Relaxed structures from a DFT study of the aqueous equilibrium [VO2(OH)2]⁻ + C4H6O6 ⇌ [VO2(C4H4O6)(H2O)]⁻ + H2O; ligand, in any protonation state: L-tartrate

They can include metastable forms and fragments. Learned potentials proposed many of the starting structures.

A dissolved species (4 C, 6 H, 9 O and 1 V atoms, charge -1, singlet), relaxed in B3LYP-D4 in a continuum of water:
20
pbc="F F F"
V -1.593 0.722 -1.445
O -2.424 -0.341 -0.004
C -1.752 -0.563 1.084
O -2.168 -1.222 2.034
C -0.367 0.103 1.07
O -0.203 0.762 -0.147
C 0.741 -0.944 1.264
O 0.813 -1.838 0.171
C 2.094 -0.266 1.511
O 2.264 0.593 2.354
O 3.096 -0.701 0.758
H -0.33 0.801 1.926
H 0.524 -1.529 2.172
O -0.15 1.969 -2.384
O -1.636 -0.379 -2.638
O -2.761 1.839 -1.623
H 0.616 -1.342 -0.644
H 2.754 -1.4 0.158
H 0.76 1.642 -2.279
H -0.281 2.094 -3.339

A dissolved species (4 C, 6 H, 9 O and 1 V atoms, charge -1, singlet), relaxed in B3LYP-D4 in a continuum of water:
20
pbc="F F F"
V 1.453 -0.588 1.66
O -0.1 3.095 0.273
C 0.107 2.281 -0.753
O 0.892 2.562 -1.636
C -0.736 0.997 -0.755
O -1.533 0.893 0.403
C 0.184 -0.221 -1.012
O 1.256 -0.285 -0.129
C -0.646 -1.507 -0.982
O -0.524 -2.367 -0.135
O -1.511 -1.57 -1.99
H -1.417 1.094 -1.616
H 0.57 -0.113 -2.04
O 2.661 0.359 2.197
O 1.932 -2.309 2.013
O 0.041 -0.193 2.392
H -0.784 2.702 0.856
H -1.019 0.518 1.158
H -2.036 -2.391 -1.93
H 1.208 -2.958 2.027

A dissolved species (4 C, 8 H, 10 O and 1 V atoms, charge -1, singlet), relaxed in B3LYP-D4 in a continuum of water:
23
pbc="F F F"
V 0.394 1.453 -1.359
O 1.221 -0.543 -1.57
C 0.526 -1.491 -1.067
O 0.791 -2.7 -1.129
C -0.742 -0.992 -0.353
O -0.809 0.4 -0.423
C -0.784 -1.47 1.106
O 0.338 -1.078 1.867
C -2.08 -0.995 1.776
O -3.188 -1.212 1.324
O -1.91 -0.34 2.917
H -1.608 -1.442 -0.873
H -0.832 -2.572 1.1
O -0.365 1.382 -2.996
O 1.538 1.153 0.862
O 2.126 1.869 -1.819
O -0.055 2.868 -0.78
H 0.734 -0.24 1.519
H 2.497 1.071 0.734
H 1.42 1.963 1.385
H -0.943 -0.304 3.095
H 2.639 1.078 -2.052
H -0.906 2.141 -3.265

A dissolved species (4 C, 6 H, 9 O and 1 V atoms, charge -1, singlet), relaxed in B3LYP-D4 in a continuum of water:
20
pbc="F F F"
V -0.543 -1.432 -0.825
O 1.376 -1.153 -0.3
C 1.561 -0.638 0.88
O 2.654 -0.355 1.36
C 0.226 -0.371 1.594
O -0.725 -1.193 0.964
C -0.192 1.115 1.467
O 0.54 1.913 2.367
C -0.068 1.652 0.027
O -0.377 0.864 -0.921
O 0.315 2.83 -0.108
H 0.3 -0.624 2.663
H -1.271 1.14 1.715
O -0.596 -3 -1.036
O -2.188 -1.004 -1.436
O 0.334 -1.039 -2.681
H 0.759 2.73 1.878
H -2.334 -0.042 -1.406
H 0.435 -0.072 -2.762
H -0.205 -1.32 -3.441

A dissolved species (4 C, 6 H, 9 O and 1 V atoms, charge -1, singlet), relaxed in B3LYP-D4 in a continuum of water:
20
pbc="F F F"
V 0.153 -0.79 -2.227
O 0.144 -1.925 -0.493
C -0.219 -1.356 0.587
O -0.236 -1.905 1.706
C -0.644 0.099 0.39
O -0.31 0.457 -0.916
C 0.064 1.079 1.376
O 0.039 2.383 0.848
C -0.567 1.113 2.773
O -0.744 -0.044 3.378
O -0.86 2.161 3.323
H -1.739 0.157 0.539
H 1.109 0.737 1.513
O 1.652 -1.771 -2.54
O 0.515 0.545 -3.392
O -1.125 -1.445 -2.899
H -0.526 -0.846 2.781
H 0.206 2.294 -0.107
H 1.796 -2.034 -3.465
H 1.292 1.09 -3.177

A dissolved species (4 C, 6 H, 9 O and 1 V atoms, charge -1, singlet), relaxed in B3LYP-D4 in a continuum of water:
20
pbc="F F F"
V 0.286 -0.895 -2.332
O -2.59 1.398 0.81
C -1.96 0.31 1.226
O -2.534 -0.753 1.355
C -0.468 0.495 1.531
O -0.089 1.841 1.31
C 0.341 -0.442 0.623
O 0.091 -0.115 -0.708
C 1.833 -0.389 1.002
O 2.186 -0.298 2.164
O 2.729 -0.486 0.036
H -0.314 0.2 2.579
H 0.023 -1.479 0.845
O -0.495 -2.314 -2.373
O -0.293 0.237 -3.624
O 1.911 -1.137 -2.469
H -1.937 2.133 0.779
H 0.071 2.278 2.16
H 2.367 -0.652 -0.88
H -1.157 0.068 -4.034

A dissolved species (4 C, 4 H, 8 O and 1 V atoms, charge -1, singlet), relaxed in B3LYP-D4 in a continuum of water:
17
pbc="F F F"
V -1.006 1.717 1.46
O 0.527 -1.32 1.66
C 1.174 -1.02 0.677
O 2.102 -1.801 0.132
C 0.99 0.294 -0.088
O 0.636 1.335 0.775
C -0.084 0.144 -1.207
O 0.321 -0.791 -2.17
C -1.481 -0.204 -0.667
O -1.934 0.513 0.325
O -2.123 -1.105 -1.191
H 1.94 0.539 -0.587
H -0.174 1.152 -1.654
O -1.201 1.319 3.019
O -1.409 3.266 1.22
H 2.156 -2.647 0.619
H -0.432 -1.392 -2.322

A dissolved species (4 C, 6 H, 9 O and 1 V atoms, charge -1, singlet), relaxed in B3LYP-D4 in a continuum of water:
20
pbc="F F F"
V 1.298 1.902 -0.053
O -0.784 1.685 -0.192
C -1.295 0.653 0.364
O -2.498 0.347 0.362
C -0.256 -0.237 1.051
O 1.002 0.302 0.825
C -0.388 -1.71 0.576
O -1.653 -2.225 0.938
C -0.136 -1.888 -0.929
O 0.876 -1.52 -1.492
O -1.106 -2.506 -1.595
H -0.491 -0.253 2.132
H 0.39 -2.299 1.088
O 1.041 2.529 -1.752
O 1.26 3.104 0.984
O 3.041 1.539 -0.314
H -2.307 -1.497 0.837
H 0.12 2.72 -1.993
H -1.814 -2.747 -0.958
H 3.703 2.099 0.124

A dissolved species with 12 outer waters (4 C, 30 H, 21 O and 1 V atoms, charge -1, singlet), relaxed in B3LYP-D4 in a continuum of water:
56
pbc="F F F"
V -0.811 1.897 -0.907
O -2.092 0.893 0.271
C -1.668 0.434 1.393
O -2.383 -0.156 2.216
C -0.177 0.711 1.623
O 0.33 1.342 0.488
C 0.593 -0.576 1.979
O 0.435 -1.642 1.078
C 2.056 -0.213 2.242
O 2.373 0.324 3.298
O 2.964 -0.481 1.332
H -0.111 1.369 2.511
H 0.208 -0.914 2.947
O 0.88 2.824 -1.549
O -1.072 0.968 -2.252
O -1.687 3.252 -0.943
H 0.245 -1.389 0.138
H 2.652 -0.849 0.421
H 1.688 2.252 -1.691
H 0.738 3.354 -2.391
O -2.545 -2.736 -1.408
H -2.98 -1.956 -1.821
H -2.828 -2.717 -0.461
O -0.102 -1.539 -1.559
H -0.403 -0.663 -1.889
H -0.934 -2.078 -1.501
O 2.604 -1.23 -1.084
H 2.775 -0.358 -1.51
H 1.685 -1.462 -1.341
O 4.456 1.785 0.393
H 5.414 1.637 0.369
H 4.091 1.006 0.858
O -1.576 -1.645 4.454
H -1.879 -1.04 3.741
H -1.288 -2.436 3.953
O 0.353 4.165 -3.762
H 1.094 4.201 -4.386
H -0.311 3.555 -4.174
O -3.271 -2.699 1.275
H -2.508 -3.157 1.694
H -3.148 -1.77 1.557
O -3.508 -0.383 -2.566
H -2.683 0.147 -2.501
H -3.684 -0.453 -3.516
O -0.902 -3.577 2.453
H -0.492 -4.454 2.406
H -0.354 -2.987 1.881
O 3.074 1.358 -1.894
H 3.569 1.576 -2.699
H 3.671 1.581 -1.132
O -1.538 2.37 -4.571
H -1.425 1.796 -3.776
H -1.289 1.81 -5.323
O 0.626 -0.265 5.596
H -0.123 -0.76 5.196
H 1.197 -0.023 4.842

A dissolved species with 12 outer waters (4 C, 30 H, 21 O and 1 V atoms, charge -1, singlet), relaxed in B3LYP-D4 in a continuum of water:
56
pbc="F F F"
V -0.782 -0.286 -0.727
O -1.928 -1.312 0.528
C -1.404 -1.764 1.618
O -2.044 -2.3 2.527
C 0.108 -1.535 1.684
O 0.491 -0.844 0.536
C 0.838 -2.878 1.829
O 0.495 -3.836 0.857
C 2.357 -2.678 1.896
O 2.903 -1.823 2.57
O 3.069 -3.547 1.195
H 0.308 -0.942 2.594
H 0.56 -3.296 2.812
O 0.884 0.581 -1.519
O -1.122 -1.154 -2.085
O -1.666 1.08 -0.631
H 0.527 -3.483 -0.072
H 2.448 -4.162 0.745
H 1.212 1.308 -0.899
H 0.73 1.003 -2.41
O 0.31 1.681 -3.894
H 1.008 1.89 -4.533
H -0.278 1.005 -4.321
O -1.2 3.346 -2.246
H -0.68 2.871 -2.931
H -1.454 2.629 -1.627
O -3.289 -2.945 -2.267
H -3.373 -3.127 -3.215
H -2.545 -2.31 -2.208
O 3.837 2.149 1.646
H 3.383 1.619 2.352
H 4.48 1.541 1.25
O -1.433 -0.241 -4.648
H -1.389 -0.646 -3.749
H -1.099 -0.924 -5.248
O 2.372 0.774 3.513
H 1.487 1.119 3.244
H 2.403 -0.154 3.205
O 0.579 -3.358 -1.804
H -0.016 -2.607 -2.023
H 1.46 -3.064 -2.082
O 0.729 4.782 -0.942
H 1.313 5.155 -1.62
H 0.012 4.316 -1.447
O 0.149 2.092 2.598
H -0.799 1.865 2.462
H 0.519 2.235 1.698
O -4.115 -0.452 2.964
H -4.276 -0.372 3.916
H -3.498 -1.211 2.875
O -2.535 1.664 2.001
H -3.078 0.916 2.339
H -2.338 1.442 1.067
O 1.538 2.436 0.192
H 1.392 3.339 -0.182
H 2.433 2.412 0.612

A dissolved species with 12 outer waters (4 C, 30 H, 21 O and 1 V atoms, charge -1, singlet), relaxed in B3LYP-D4 in a continuum of water:
56
pbc="F F F"
V 0.182 -2.532 -1.614
O 0.614 -3.321 0.239
C 0.37 -2.602 1.26
O 0.699 -2.889 2.427
C -0.343 -1.288 0.928
O -0.571 -1.279 -0.444
C 0.558 -0.073 1.344
O 0.247 1.073 0.596
C 0.413 0.284 2.828
O 0.496 -0.698 3.7
O 0.24 1.437 3.191
H -1.301 -1.241 1.473
H 1.616 -0.352 1.183
O 1.917 -2.97 -1.932
O 0.037 -1.345 -2.965
O -0.818 -3.674 -2.085
H 0.597 -1.623 3.264
H 0.426 0.912 -0.37
H 2.15 -2.913 -2.891
H 0.39 -0.438 -2.716
O -1.373 2.576 -2.482
H -1.863 1.807 -2.095
H -1.473 3.287 -1.832
O -2.437 1.807 0.919
H -2.782 1.439 0.085
H -1.475 1.617 0.857
O 2.055 -2.436 -4.654
H 2.732 -1.789 -4.905
H 1.288 -1.899 -4.368
O 0.808 1.004 -2.049
H 0.193 1.733 -2.302
H 1.733 1.341 -2.038
O -2.183 -0.468 5.061
H -1.355 -0.853 4.726
H -1.904 0.434 5.342
O 2.427 2.828 0.811
H 2.154 3.752 0.708
H 1.588 2.314 0.825
O -2.518 -1.059 -3.952
H -1.569 -1.188 -3.716
H -2.507 -0.474 -4.724
O 3.643 -1.111 -0.607
H 3.521 -0.207 -0.962
H 3.015 -1.683 -1.093
O 3.377 1.606 -1.44
H 3.151 2.141 -0.637
H 4.077 2.089 -1.903
O -3.608 -0.096 2.652
H -3.141 0.576 2.108
H -3.085 -0.183 3.479
O -2.593 0.295 -1.509
H -1.874 -0.246 -1.106
H -2.752 -0.137 -2.378
O -1.05 2.027 5.591
H -0.521 1.896 4.773
H -1.615 2.792 5.403

A dissolved species with 12 outer waters (4 C, 30 H, 21 O and 1 V atoms, charge -1, singlet), relaxed in B3LYP-D4 in a continuum of water:
56
pbc="F F F"
V 0.273 -1.484 -1.398
O 0.896 -2.645 0.254
C 0.781 -2.101 1.394
O 1.075 -2.636 2.484
C 0.237 -0.67 1.336
O 0.158 -0.312 -0.001
C 1.148 0.325 2.134
O 1.151 1.609 1.585
C 0.749 0.347 3.618
O 0.724 -0.811 4.241
O 0.484 1.382 4.213
H -0.774 -0.675 1.783
H 2.188 -0.044 2.101
O 1.794 -2.212 -2.117
O 0.049 -0.189 -2.575
O -1.023 -2.413 -1.619
H 0.904 -1.602 3.612
H 0.266 1.859 1.195
H 1.925 -1.963 -3.066
H 0.31 0.775 -2.361
O -1.067 2.416 0.341
H -1.791 1.746 0.325
H -1.41 3.204 0.828
O -1.697 4.609 1.846
H -2.54 4.577 2.325
H -1.003 4.447 2.534
O 0.56 2.271 -1.93
H -0.056 2.403 -1.171
H 1.449 2.208 -1.507
O -3.017 0.446 0.249
H -3.884 0.771 0.536
H -3.15 0.154 -0.686
O -5.032 -2.549 -0.851
H -4.311 -2.593 -0.185
H -4.669 -1.921 -1.503
O 1.735 -1.161 -4.668
H 2.471 -0.564 -4.873
H 1.073 -0.597 -4.22
O -2.736 -2.345 0.816
H -2.098 -2.541 0.106
H -2.802 -1.366 0.788
O -3.288 -0.718 -2.237
H -2.508 -1.307 -2.185
H -3.172 -0.209 -3.054
O 0.309 4.093 3.642
H 1.139 4.405 3.252
H 0.422 3.119 3.731
O 3.914 -0.811 -0.788
H 3.555 0.097 -0.696
H 3.204 -1.314 -1.236
O 2.871 1.799 -0.488
H 2.314 1.773 0.332
H 3.528 2.496 -0.34
O 2.789 -4.727 -1.604
H 3.16 -5.019 -2.45
H 2.424 -3.829 -1.791
